Relaxed crystal structures

Na3InO3 (C2/m), relaxed in PBE:
{"group": "C2/m", "cell": {"a": 6.821, "b": 10.765, "c": 6.158, "beta": 95.41}, "sites": [["Na", "4g", 0, 0.2588, 0], ["Na", "4h", 0, 0.2007, 0.5], ["Na", "4i", 0.6292, 0, 0.3688], ["In", "4i", 0.2002, 0, 0.1366], ["O", "4i", 0.1012, 0, 0.7978], ["O", "8j", 0.3411, 0.1519, 0.2733]]}

Li5InO4 (Fmmm), relaxed in r2SCAN:
{"group": "Fmmm", "cell": {"a": 6.419, "b": 6.361, "c": 19.884}, "sites": [["In", "8i", 0, 0, 0.0716], ["Li", "8i", 0, 0, 0.4364], ["Li", "8i", 0, 0, 0.2015], ["Li", "8i", 0, 0, 0.3117], ["Li", "16j", 0.25, 0.25, 0.189], ["O", "8g", 0.2419, 0, 0], ["O", "16m", 0, 0.2494, 0.1381], ["O", "8d", 0.25, 0, 0.25]]}

Na3InO3 (P-1), relaxed in PBE:
{"group": "P-1", "cell": {"a": 5.765, "b": 6.055, "c": 7.26, "alpha": 86.29, "beta": 89.73, "gamma": 120.92}, "sites": [["In", "2i", 0.8944, 0.8483, 0.1903], ["O", "2i", 0.2622, 0.1839, 0.0874], ["O", "2i", 0.9358, 0.5313, 0.2457], ["O", "2i", 0.6302, 0.8242, 0.3898], ["Na", "2i", 0.5298, 0.1432, 0.3247], ["Na", "2i", 0.7945, 0.572, 0.5699], ["Na", "2i", 0.7107, 0.3945, 0.9505]]}

Na5InO4 (Fmmm), no spin, relaxed in r2SCAN:
{"group": "Fmmm", "cell": {"a": 7.788, "b": 7.095, "c": 21.991}, "sites": [["In", "8i", 0, 0, 0.0669], ["Na", "8i", 0, 0, 0.4399], ["Na", "8i", 0, 0, 0.1987], ["Na", "8i", 0, 0, 0.3141], ["Na", "16j", 0.25, 0.25, 0.1787], ["O", "8g", 0.1938, 0, 0], ["O", "16m", 0, 0.2325, 0.1266], ["O", "8d", 0.25, 0, 0.25]]}

InAl3O6 (P21/m), relaxed in r2SCAN:
{"group": "P2_1/m", "cell": {"a": 12.249, "b": 3.039, "c": 5.788, "beta": 102.15}, "sites": [["In", "2e", 0.1001, 0.75, 0.7076], ["Al", "2e", 0.8189, 0.75, 0.7634], ["O", "2e", 0.8976, 0.75, 0.0499], ["O", "2e", 0.2581, 0.75, 0.2833], ["O", "2e", 0.0871, 0.25, 0.4337], ["Al", "2e", 0.5863, 0.25, 0.6708], ["Al", "2e", 0.3571, 0.25, 0.8184], ["O", "2e", 0.4165, 0.25, 0.1266], ["O", "2e", 0.7185, 0.25, 0.2254], ["O", "2e", 0.5716, 0.75, 0.427]]}

InAl3O6 (R32), relaxed in PBE:
{"group": "R32", "cell": {"a": 5.005, "c": 27.089}, "sites": [["In", "6c", 0, 0, 0.0565], ["Al", "6c", 0, 0, 0.1986], ["Al", "6c", 0, 0, 0.3014], ["Al", "6c", 0, 0, 0.451], ["O", "9d", 0.3334, 0, 0], ["O", "9e", 0.3083, 0, 0.5], ["O", "18f", 0.6929, -0.04, 0.2471]]}

CsInO2 (C2/c), relaxed in r2SCAN:
{"group": "C2/c", "cell": {"a": 8.423, "b": 9.78, "c": 5.884, "beta": 125.25}, "sites": [["Cs", "4e", 0, 0.3599, 0.25], ["In", "4e", 0, 0.9705, 0.25], ["O", "8f", 0.1604, 0.0949, 0.1557]]}

InAl3O6 (Cm), relaxed in r2SCAN:
{"group": "Cm", "cell": {"a": 12.255, "b": 3.037, "c": 5.809, "beta": 102.87}, "sites": [["In", "2a", 0.345, 0, 0.685], ["Al", "2a", 0.6514, 0, 0.3144], ["Al", "2a", 0.0977, 0, 0.8083], ["Al", "2a", 0.9139, 0, 0.2158], ["O", "2a", 0.1514, 0, 0.1178], ["O", "2a", 0.8359, 0, 0.9261], ["O", "2a", 0.4919, 0, 0.2671], ["O", "2a", 0.5221, 0, 0.7627], ["O", "2a", 0.8189, 0, 0.4097], ["O", "2a", 0.1632, 0, 0.5586]]}

InAl3O6 (R32), relaxed in r2SCAN:
{"group": "R32", "cell": {"a": 4.952, "c": 26.795}, "sites": [["In", "6c", 0, 0, 0.0564], ["Al", "6c", 0, 0, 0.1987], ["Al", "6c", 0, 0, 0.3013], ["Al", "6c", 0, 0, 0.451], ["O", "9d", 0.3328, 0, 0], ["O", "9e", 0.3086, 0, 0.5], ["O", "18f", 0.6926, 0.9598, 0.2472]]}
